Relaxed surfaces of La2CoOsAl4 (P21/m)

Miller indices refer to the conventional cell with roughly a = 8.4 Å, b = 7.3 Å, c = 5.6 Å, beta = 112.2°. A slab's termination, or an adsorbate's site, needn't be the most stable one. Unless it was free, the lattice is the bulk crystal's, which may come from another functional.

A (001) slab with N added as an adsorbate (Al16Co4La8NOs4), relaxed in RPBE with the first 18 atoms held:
33
Lattice="7.4018 0 0 0 8.4451 0 0 0 25.0792" pbc="T T F"
La 5.551 4.238 6.643
La 5.551 0.006 6.695
Al 0.54 2.174 7.818
Al 3.161 2.174 7.818
Al 0.48 6.302 7.807
Al 3.221 6.302 7.807
Os 1.85 8.435 8.183
Co 1.85 4.258 8.355
Co 5.551 6.319 8.641
Os 5.551 2.137 8.693
Al 4.099 4.25 9.473
Al 7.003 4.25 9.473
Al 4.105 8.432 9.491
Al 6.998 8.432 9.491
La 1.85 6.343 10.736
La 1.85 2.094 10.752
La 5.551 2.102 11.843
La 5.551 6.351 11.827
Al 0.377 0.014 13.044
Al 3.246 0.006 13.091
Al 0.371 4.192 13.092
Al 3.259 4.205 13.113
Co 1.834 2.108 13.421
Os 1.808 6.323 13.708
Co 5.524 4.184 14.211
Os 5.525 8.435 14.32
Al 4.116 2.126 14.703
Al 4.174 6.26 14.711
Al 6.843 6.252 14.74
Al 6.863 2.143 14.896
La 1.653 0.122 15.961
La 1.7 4.068 16.036
N 0.722 2.116 16.315

A (001) slab with N added as an adsorbate (Al16Co4La8NOs4), relaxed in RPBE with the first 18 atoms held:
33
Lattice="7.4018 0 0 0 8.4451 0 0 0 25.0792" pbc="T T F"
La 5.551 4.238 6.643
La 5.551 0.006 6.695
Al 0.54 2.174 7.818
Al 3.161 2.174 7.818
Al 0.48 6.302 7.807
Al 3.221 6.302 7.807
Os 1.85 8.435 8.183
Co 1.85 4.258 8.355
Co 5.551 6.319 8.641
Os 5.551 2.137 8.693
Al 4.099 4.25 9.473
Al 7.003 4.25 9.473
Al 4.105 8.432 9.491
Al 6.998 8.432 9.491
La 1.85 6.343 10.736
La 1.85 2.094 10.752
La 5.551 2.102 11.843
La 5.551 6.351 11.827
Al 0.352 0.012 13.041
Al 3.326 0.036 13.001
Al 0.421 4.188 13.105
Al 3.248 4.165 13.193
Os 1.882 6.399 13.723
Co 1.856 2.02 13.793
Co 5.659 4.151 14.263
Os 5.481 8.414 14.439
Al 6.957 2.05 14.728
Al 6.915 6.305 14.701
Al 4.175 2.154 14.878
Al 4.229 6.16 14.852
N 4.046 4.144 15.253
La 1.891 8.39 15.803
La 1.871 4.17 15.983
